Relaxed surfaces of NiBe3 (Pm-3m)

Miller indices refer to the conventional cell with roughly a = 3.2 Å. A slab's termination, or an adsorbate's site, needn't be the most stable one. Unless it was free, the lattice is the bulk crystal's, which may come from another functional.

A (111) slab with O added as an adsorbate (Be36Ni12O), relaxed in RPBE with the first 24 atoms held:
49
Lattice="6.9318 4.0021 0 0 8.0041 0 0 0 19.6398" pbc="T T F"
Be 1.198 1.976 5.664
Be 3.423 1.976 5.664
Be 0 4.051 5.664
Be 4.621 4.051 5.664
Be 1.113 5.979 5.664
Be 3.508 5.979 5.664
Be 5.734 5.979 5.664
Be 2.311 8.053 5.664
Be 5.819 9.981 5.664
Ni 0 0 5.925
Ni 2.311 4.002 5.925
Ni 4.621 8.004 5.925
Ni 0 2.668 7.458
Ni 4.621 2.668 7.458
Ni 2.311 6.67 7.458
Be 1.178 0.68 7.685
Be 2.311 2.642 7.685
Be 1.133 4.682 7.685
Be 3.489 4.682 7.685
Be 5.754 4.682 7.685
Be 0 6.644 7.685
Be 4.621 6.644 7.685
Be 3.443 8.684 7.685
Be 5.799 8.684 7.685
Be 0.001 1.337 9.43
Be 1.151 3.33 9.43
Be 3.517 3.325 9.443
Be 2.33 5.381 9.444
Be 1.188 7.295 9.443
Be 3.417 7.327 9.443
Be 5.782 7.332 9.429
Be 4.603 9.383 9.444
Be 5.745 11.296 9.444
Ni 2.245 1.369 9.743
Ni 0 5.256 9.745
Ni 4.689 5.372 9.744
Ni 2.359 4.027 11.163
Ni 0.001 7.946 11.163
Ni 4.576 8.028 11.163
Be 4.61 3.926 11.46
Be 1.213 6.046 11.46
Be 3.398 6.026 11.46
Be 2.324 7.928 11.459
Be 3.536 10.027 11.46
Be 5.721 10.048 11.461
Be 1.166 1.991 11.67
Be 0.002 4.008 11.672
Be 5.769 5.992 11.671
O 0.002 2.663 12.471

A (111) slab with O added as an adsorbate (Be36Ni12O), relaxed in RPBE with the first 24 atoms held:
49
Lattice="6.9318 4.0021 0 0 8.0041 0 0 0 19.6398" pbc="T T F"
Be 1.198 1.976 5.664
Be 3.423 1.976 5.664
Be 0 4.051 5.664
Be 4.621 4.051 5.664
Be 1.113 5.979 5.664
Be 3.508 5.979 5.664
Be 5.734 5.979 5.664
Be 2.311 8.053 5.664
Be 5.819 9.981 5.664
Ni 0 0 5.925
Ni 2.311 4.002 5.925
Ni 4.621 8.004 5.925
Ni 0 2.668 7.458
Ni 4.621 2.668 7.458
Ni 2.311 6.67 7.458
Be 1.178 0.68 7.685
Be 2.311 2.642 7.685
Be 1.133 4.682 7.685
Be 3.489 4.682 7.685
Be 5.754 4.682 7.685
Be 0 6.644 7.685
Be 4.621 6.644 7.685
Be 3.443 8.684 7.685
Be 5.799 8.684 7.685
Be 0 1.37 9.426
Be 3.497 3.317 9.426
Be 3.435 7.319 9.426
Be 1.131 3.334 9.478
Be 2.3 5.358 9.478
Be 1.168 7.317 9.478
Be 5.8 7.336 9.478
Be 4.632 9.36 9.478
Be 5.763 11.319 9.478
Ni 0 5.336 9.63
Ni 2.311 1.334 9.652
Ni 4.621 5.336 9.652
Ni 0 0.087 11.191
Ni 2.386 3.959 11.191
Ni 4.546 7.961 11.191
Be 1.125 2.04 11.447
Be 4.64 3.956 11.447
Be 3.416 6.01 11.447
Be 5.807 6.043 11.447
Be 2.292 7.958 11.447
Be 3.515 10.012 11.447
Be 0 3.978 11.726
Be 1.176 6.015 11.726
Be 5.755 10.017 11.726
O 0 5.336 12.514

A (111) slab with S added as an adsorbate (Be36Ni12S), relaxed in RPBE with the first 24 atoms held:
49
Lattice="6.9318 4.0021 0 0 8.0041 0 0 0 19.6398" pbc="T T F"
Be 1.198 1.976 5.664
Be 3.423 1.976 5.664
Be 0 4.051 5.664
Be 4.621 4.051 5.664
Be 1.113 5.979 5.664
Be 3.508 5.979 5.664
Be 5.734 5.979 5.664
Be 2.311 8.053 5.664
Be 5.819 9.981 5.664
Ni 0 0 5.925
Ni 2.311 4.002 5.925
Ni 4.621 8.004 5.925
Ni 0 2.668 7.458
Ni 4.621 2.668 7.458
Ni 2.311 6.67 7.458
Be 1.178 0.68 7.685
Be 2.311 2.642 7.685
Be 1.133 4.682 7.685
Be 3.489 4.682 7.685
Be 5.754 4.682 7.685
Be 0 6.644 7.685
Be 4.621 6.644 7.685
Be 3.443 8.684 7.685
Be 5.799 8.684 7.685
Be 0.008 1.373 9.446
Be 1.118 3.323 9.446
Be 2.303 5.375 9.446
Be 1.193 7.325 9.446
Be 3.436 7.311 9.446
Be 5.806 7.311 9.446
Be 3.496 3.318 9.458
Be 5.747 3.318 9.458
Be 4.621 9.373 9.458
Ni 2.335 1.348 9.704
Ni 4.621 5.307 9.704
Ni 6.907 9.352 9.704
Ni 0.027 0.016 11.176
Ni 2.283 4.018 11.176
Ni 4.621 7.973 11.176
Be 1.084 2.022 11.447
Be 0.017 3.93 11.447
Be 1.226 6.024 11.447
Be 3.412 6.054 11.447
Be 5.83 6.054 11.447
Be 2.294 7.932 11.447
Be 3.448 1.991 11.545
Be 4.621 4.023 11.545
Be 5.794 9.995 11.545
S 4.621 2.668 13.077

A (111) slab with S added as an adsorbate (Be36Ni12S), relaxed in RPBE with the first 24 atoms held:
49
Lattice="6.9318 4.0021 0 0 8.0041 0 0 0 19.6398" pbc="T T F"
Be 1.198 1.976 5.664
Be 3.423 1.976 5.664
Be 0 4.051 5.664
Be 4.621 4.051 5.664
Be 1.113 5.979 5.664
Be 3.508 5.979 5.664
Be 5.734 5.979 5.664
Be 2.311 8.053 5.664
Be 5.819 9.981 5.664
Ni 0 0 5.925
Ni 2.311 4.002 5.925
Ni 4.621 8.004 5.925
Ni 0 2.668 7.458
Ni 4.621 2.668 7.458
Ni 2.311 6.67 7.458
Be 1.178 0.68 7.685
Be 2.311 2.642 7.685
Be 1.133 4.682 7.685
Be 3.489 4.682 7.685
Be 5.754 4.682 7.685
Be 0 6.644 7.685
Be 4.621 6.644 7.685
Be 3.443 8.684 7.685
Be 5.799 8.684 7.685
Be 3.494 3.315 9.423
Be 2.315 5.352 9.427
Be 3.438 7.317 9.423
Be 4.617 9.354 9.427
Be 0 1.333 9.479
Be 1.113 3.278 9.476
Be 5.747 3.326 9.453
Be 1.185 7.328 9.453
Be 5.819 7.28 9.476
Ni 4.602 5.324 9.692
Ni 0 5.368 9.661
Ni 2.33 9.326 9.692
Ni 2.331 3.992 11.185
Ni 4.6 7.995 11.185
Ni 0 7.842 11.267
Be 4.604 3.909 11.439
Be 0 3.987 11.413
Be 2.328 7.911 11.439
Be 1.187 2.023 11.506
Be 1.228 5.959 11.468
Be 3.404 6.004 11.459
Be 5.745 6.025 11.506
Be 3.528 10.006 11.459
Be 5.704 9.961 11.468
S 0 1.285 12.993

A (111) slab with S added as an adsorbate (Be36Ni12S), relaxed in RPBE with the first 24 atoms held:
49
Lattice="6.9318 4.0021 0 0 8.0041 0 0 0 19.6398" pbc="T T F"
Be 1.198 1.976 5.664
Be 3.423 1.976 5.664
Be 0 4.051 5.664
Be 4.621 4.051 5.664
Be 1.113 5.979 5.664
Be 3.508 5.979 5.664
Be 5.734 5.979 5.664
Be 2.311 8.053 5.664
Be 5.819 9.981 5.664
Ni 0 0 5.925
Ni 2.311 4.002 5.925
Ni 4.621 8.004 5.925
Ni 0 2.668 7.458
Ni 4.621 2.668 7.458
Ni 2.311 6.67 7.458
Be 1.178 0.68 7.685
Be 2.311 2.642 7.685
Be 1.133 4.682 7.685
Be 3.489 4.682 7.685
Be 5.754 4.682 7.685
Be 0 6.644 7.685
Be 4.621 6.644 7.685
Be 3.443 8.684 7.685
Be 5.799 8.684 7.685
Be 0 1.335 9.446
Be 3.466 3.335 9.446
Be 3.465 7.337 9.446
Be 1.125 3.331 9.487
Be 2.299 5.365 9.487
Be 1.174 7.313 9.487
Be 5.807 7.333 9.487
Be 4.633 9.367 9.487
Be 5.758 11.315 9.487
Ni 2.311 1.334 9.594
Ni 4.621 5.336 9.594
Ni 0 5.336 9.673
Ni 0 0.028 11.224
Ni 2.335 3.988 11.224
Ni 4.597 7.99 11.224
Be 1.129 1.995 11.412
Be 3.474 2.027 11.412
Be 4.603 3.982 11.412
Be 3.458 6.029 11.412
Be 5.803 5.997 11.412
Be 2.329 7.984 11.412
Be 0 3.949 11.583
Be 1.201 6.03 11.583
Be 5.73 10.032 11.583
S 0 5.336 13.111
